Relaxed surfaces of Cu5Si (P21)

Miller indices refer to the conventional cell with roughly a = 6.2 Å, b = 18.5 Å, c = 6.2 Å, beta = 90.0°. A slab's termination, or an adsorbate's site, needn't be the most stable one. Unless it was free, the lattice is the bulk crystal's, which may come from another functional.

A (10-1) slab (100 Cu and 20 Si atoms), relaxed in r2SCAN:
120
Lattice="8.7253 0 0 0 18.4738 0 0 0 22.1909" pbc="T T F"
Cu 7.384 4.834 7.3
Cu 7.357 11.005 7.281
Cu 7.364 17.106 7.312
Cu 5.674 2.879 7.403
Cu 3.224 3.48 7.374
Si 1.029 4.266 7.416
Cu 5.649 9.085 7.369
Cu 3.254 9.766 7.373
Si 1.011 10.427 7.426
Cu 5.659 15.212 7.434
Cu 3.258 15.889 7.369
Si 0.991 16.513 7.475
Cu 8.159 2.556 7.72
Cu 4.967 5.175 7.686
Cu 8.137 8.73 7.699
Si 4.979 11.33 7.724
Cu 8.136 14.803 7.651
Si 4.991 17.467 7.705
Cu 4.101 1.238 8.223
Cu 0.262 6.396 8.216
Cu 0.256 0.186 8.265
Cu 4.079 7.472 8.259
Cu 0.255 12.529 8.279
Cu 4.081 13.57 8.269
Cu 6.549 0.736 8.431
Cu 6.528 6.971 8.42
Cu 6.52 13.068 8.451
Cu 1.724 2.2 8.839
Cu 2.586 5.481 8.784
Cu 1.732 8.42 8.799
Cu 1.754 14.542 8.837
Cu 2.59 17.792 8.831
Cu 2.575 11.639 8.862
Cu 6.538 3.899 9.382
Cu 6.521 10.052 9.407
Cu 6.549 16.187 9.449
Cu 3.987 3.366 9.673
Cu 0.4 4.271 9.738
Cu 3.976 9.529 9.74
Cu 0.374 10.429 9.741
Cu 4.002 15.673 9.711
Cu 0.418 16.587 9.781
Si 8.145 1.884 9.928
Si 8.148 8.056 9.908
Cu 8.153 14.236 9.932
Cu 4.901 5.778 9.985
Cu 4.875 11.89 10.031
Cu 4.896 18.028 10.006
Si 3.266 1.156 10.485
Cu 1.077 6.548 10.519
Si 3.243 7.311 10.481
Cu 1.088 0.375 10.583
Cu 1.092 12.669 10.597
Si 3.255 13.493 10.554
Cu 5.813 1.831 10.699
Cu 7.303 5.858 10.734
Cu 5.826 8.002 10.747
Cu 7.285 12.026 10.766
Cu 5.806 14.15 10.797
Cu 7.306 18.177 10.766
Cu 1.441 2.789 11.425
Cu 2.921 4.913 11.394
Cu 1.42 8.94 11.425
Cu 2.901 17.239 11.444
Cu 2.913 11.067 11.492
Cu 1.423 15.095 11.457
Cu 7.635 3.432 11.594
Si 5.471 4.256 11.637
Cu 7.638 9.612 11.608
Si 5.461 10.393 11.706
Cu 7.649 15.785 11.671
Si 5.483 16.548 11.71
Cu 3.852 2.653 12.16
Cu 3.83 8.791 12.185
Cu 3.826 15.015 12.206
Cu 0.573 4.999 12.259
Si 0.581 11.121 12.263
Si 0.578 17.292 12.283
Cu 8.352 1.192 12.45
Cu 8.309 7.35 12.41
Cu 4.75 0.292 12.451
Cu 4.724 6.436 12.48
Cu 4.739 12.603 12.518
Cu 8.326 13.508 12.453
Cu 2.178 6.95 12.741
Cu 2.206 0.815 12.784
Cu 2.188 13.135 12.809
Cu 6.151 2.402 13.329
Cu 6.973 5.305 13.354
Cu 6.136 8.555 13.36
Cu 7.002 11.437 13.352
Cu 6.141 14.718 13.407
Cu 6.995 17.657 13.392
Cu 2.206 3.831 13.74
Cu 2.177 9.973 13.76
Cu 2.199 16.208 13.771
Cu 8.471 3.293 13.912
Cu 4.645 4.333 13.922
Cu 8.471 9.423 13.926
Cu 4.648 16.709 13.932
Cu 4.625 10.475 13.968
Cu 8.464 15.633 13.975
Si 3.747 2.093 14.467
Cu 0.59 5.566 14.54
Si 3.735 8.23 14.486
Cu 0.568 11.793 14.471
Cu 3.76 14.412 14.505
Cu 0.59 17.967 14.492
Si 7.735 7.276 14.716
Cu 5.473 0.529 14.818
Si 7.715 1.19 14.765
Cu 3.067 5.976 14.757
Cu 5.468 6.652 14.822
Cu 3.053 12.116 14.788
Cu 5.503 12.717 14.817
Si 7.697 13.503 14.775
Cu 3.077 18.322 14.822
Cu 1.369 1.768 14.91
Cu 1.362 7.869 14.879
Cu 1.343 14.071 14.891

A (10-1) slab with H added as an adsorbate (100 Cu, 1 H and 20 Si atoms), relaxed in r2SCAN with the first 60 atoms held:
121
Lattice="8.7253 0 0 0 18.4738 0 0 0 22.1909" pbc="T T F"
Cu 7.384 4.834 6.05
Cu 7.357 11.005 6.031
Cu 3.224 3.48 6.124
Cu 5.649 9.085 6.119
Cu 3.254 9.766 6.123
Cu 3.258 15.889 6.119
Cu 7.364 17.106 6.062
Cu 5.674 2.879 6.153
Si 1.029 4.266 6.166
Si 1.011 10.427 6.176
Cu 5.659 15.212 6.184
Si 0.991 16.513 6.225
Cu 4.967 5.175 6.436
Cu 8.137 8.73 6.449
Cu 8.136 14.803 6.401
Cu 8.159 2.556 6.47
Si 4.979 11.33 6.474
Si 4.991 17.467 6.455
Cu 0.256 0.186 7.015
Cu 4.101 1.238 6.973
Cu 0.262 6.396 6.966
Cu 4.079 7.472 7.009
Cu 0.255 12.529 7.029
Cu 4.081 13.57 7.019
Cu 6.549 0.736 7.181
Cu 6.528 6.971 7.17
Cu 6.52 13.068 7.201
Cu 2.586 5.481 7.534
Cu 1.732 8.42 7.549
Cu 1.724 2.2 7.589
Cu 2.575 11.639 7.612
Cu 1.754 14.542 7.587
Cu 2.59 17.792 7.581
Cu 6.538 3.899 8.132
Cu 6.521 10.052 8.157
Cu 6.549 16.187 8.199
Cu 3.987 3.366 8.423
Cu 0.4 4.271 8.488
Cu 3.976 9.529 8.49
Cu 0.374 10.429 8.491
Cu 4.002 15.673 8.461
Cu 0.418 16.587 8.531
Si 8.145 1.884 8.678
Cu 4.901 5.778 8.735
Si 8.148 8.056 8.658
Cu 8.153 14.236 8.682
Cu 4.875 11.89 8.781
Cu 4.896 18.028 8.756
Si 3.266 1.156 9.235
Si 3.243 7.311 9.231
Cu 1.088 0.375 9.333
Cu 1.077 6.548 9.269
Cu 1.092 12.669 9.347
Si 3.255 13.493 9.304
Cu 5.813 1.831 9.449
Cu 7.303 5.858 9.484
Cu 5.826 8.002 9.497
Cu 7.285 12.026 9.516
Cu 5.806 14.15 9.547
Cu 7.306 18.177 9.516
Cu 2.914 4.92 10.138
Cu 1.439 2.781 10.183
Cu 1.419 8.937 10.176
Cu 2.91 11.066 10.237
Cu 1.424 15.089 10.19
Cu 2.909 17.239 10.204
Cu 7.627 3.422 10.357
Si 5.474 4.257 10.388
Cu 7.636 9.613 10.358
Cu 7.642 15.779 10.421
Si 5.457 10.391 10.453
Si 5.48 16.562 10.487
Cu 3.848 2.665 10.892
Cu 3.827 8.79 10.935
Cu 0.567 4.999 11.007
Si 0.58 11.12 11.011
Cu 3.829 15.021 10.957
Si 0.576 17.286 11.022
Cu 4.763 0.309 11.186
Cu 8.366 1.191 11.202
Cu 4.726 6.437 11.228
Cu 8.302 7.352 11.159
Cu 8.326 13.505 11.207
Cu 4.737 12.601 11.265
Cu 2.177 6.946 11.496
Cu 2.232 0.796 11.553
Cu 2.185 13.133 11.562
Cu 6.13 2.363 12.1
Cu 6.974 5.301 12.108
Cu 6.134 8.558 12.112
Cu 6.996 11.433 12.104
Cu 7.011 17.676 12.117
Cu 6.133 14.698 12.152
Cu 2.208 3.845 12.482
Cu 2.172 9.967 12.51
Cu 2.177 16.184 12.503
Cu 8.475 3.288 12.669
Cu 4.648 4.339 12.665
Cu 8.465 9.421 12.679
Cu 4.619 10.476 12.718
Cu 8.442 15.636 12.733
Cu 4.65 16.691 12.73
Si 3.748 2.11 13.19
Si 3.736 8.23 13.235
Cu 0.558 11.786 13.223
Cu 3.741 14.38 13.242
Cu 0.603 17.969 13.225
Cu 0.59 5.567 13.292
Si 7.719 1.189 13.516
Cu 3.066 5.977 13.516
Si 7.734 7.272 13.468
Cu 3.037 12.101 13.548
Si 7.682 13.497 13.527
Cu 5.479 0.502 13.616
Cu 5.465 6.65 13.572
Cu 1.36 7.868 13.638
Cu 5.491 12.712 13.571
Cu 1.322 14.062 13.635
Cu 3.075 18.327 13.633
Cu 1.378 1.764 13.652
H 4.52 17.61 14.167

A (10-1) slab with H added as an adsorbate (100 Cu, 1 H and 20 Si atoms), relaxed in r2SCAN with the first 60 atoms held:
121
Lattice="8.7253 0 0 0 18.4738 0 0 0 22.1909" pbc="T T F"
Cu 7.384 4.834 6.05
Cu 7.357 11.005 6.031
Cu 3.224 3.48 6.124
Cu 5.649 9.085 6.119
Cu 3.254 9.766 6.123
Cu 3.258 15.889 6.119
Cu 7.364 17.106 6.062
Cu 5.674 2.879 6.153
Si 1.029 4.266 6.166
Si 1.011 10.427 6.176
Cu 5.659 15.212 6.184
Si 0.991 16.513 6.225
Cu 4.967 5.175 6.436
Cu 8.137 8.73 6.449
Cu 8.136 14.803 6.401
Cu 8.159 2.556 6.47
Si 4.979 11.33 6.474
Si 4.991 17.467 6.455
Cu 0.256 0.186 7.015
Cu 4.101 1.238 6.973
Cu 0.262 6.396 6.966
Cu 4.079 7.472 7.009
Cu 0.255 12.529 7.029
Cu 4.081 13.57 7.019
Cu 6.549 0.736 7.181
Cu 6.528 6.971 7.17
Cu 6.52 13.068 7.201
Cu 2.586 5.481 7.534
Cu 1.732 8.42 7.549
Cu 1.724 2.2 7.589
Cu 2.575 11.639 7.612
Cu 1.754 14.542 7.587
Cu 2.59 17.792 7.581
Cu 6.538 3.899 8.132
Cu 6.521 10.052 8.157
Cu 6.549 16.187 8.199
Cu 3.987 3.366 8.423
Cu 0.4 4.271 8.488
Cu 3.976 9.529 8.49
Cu 0.374 10.429 8.491
Cu 4.002 15.673 8.461
Cu 0.418 16.587 8.531
Si 8.145 1.884 8.678
Cu 4.901 5.778 8.735
Si 8.148 8.056 8.658
Cu 8.153 14.236 8.682
Cu 4.875 11.89 8.781
Cu 4.896 18.028 8.756
Si 3.266 1.156 9.235
Si 3.243 7.311 9.231
Cu 1.088 0.375 9.333
Cu 1.077 6.548 9.269
Cu 1.092 12.669 9.347
Si 3.255 13.493 9.304
Cu 5.813 1.831 9.449
Cu 7.303 5.858 9.484
Cu 5.826 8.002 9.497
Cu 7.285 12.026 9.516
Cu 5.806 14.15 9.547
Cu 7.306 18.177 9.516
Cu 1.439 2.79 10.177
Cu 2.926 4.913 10.172
Cu 1.426 8.937 10.177
Cu 2.917 11.067 10.24
Cu 1.429 15.094 10.198
Cu 2.901 17.244 10.2
Cu 7.649 3.428 10.356
Si 5.485 4.253 10.377
Cu 7.644 9.612 10.358
Cu 7.652 15.777 10.422
Si 5.466 10.392 10.454
Si 5.486 16.546 10.458
Cu 3.849 2.658 10.915
Cu 3.835 8.786 10.936
Cu 0.572 5.009 11
Si 0.588 11.118 11.013
Cu 3.828 15.015 10.952
Si 0.58 17.288 11.037
Cu 4.753 0.296 11.202
Cu 8.35 1.182 11.2
Cu 4.746 6.435 11.231
Cu 8.307 7.345 11.153
Cu 8.332 13.5 11.202
Cu 4.748 12.606 11.265
Cu 2.204 0.826 11.546
Cu 2.181 6.943 11.494
Cu 2.193 13.139 11.564
Cu 6.161 2.386 12.084
Cu 6.982 5.299 12.099
Cu 6.151 8.557 12.114
Cu 7.011 11.427 12.11
Cu 7.003 17.627 12.142
Cu 6.145 14.721 12.161
Cu 2.238 3.823 12.508
Cu 2.193 9.965 12.513
Cu 2.2 16.198 12.522
Cu 8.437 3.26 12.694
Cu 4.67 4.329 12.672
Cu 8.496 9.411 12.672
Cu 4.642 10.482 12.719
Cu 8.475 15.621 12.726
Cu 4.637 16.703 12.677
Si 3.793 2.055 13.203
Si 3.778 8.258 13.247
Cu 0.581 11.788 13.22
Cu 0.617 17.963 13.249
Cu 0.612 5.532 13.318
Cu 3.76 14.407 13.255
Si 7.71 1.118 13.514
Cu 3.119 6.005 13.494
Si 7.78 7.258 13.464
Cu 3.06 12.112 13.54
Si 7.704 13.492 13.52
Cu 5.48 0.486 13.574
Cu 5.505 6.651 13.573
Cu 1.392 7.847 13.636
Cu 5.507 12.725 13.562
Cu 3.072 18.32 13.588
Cu 1.371 1.774 13.706
H 1.01 3.646 13.726
Cu 1.348 14.064 13.654
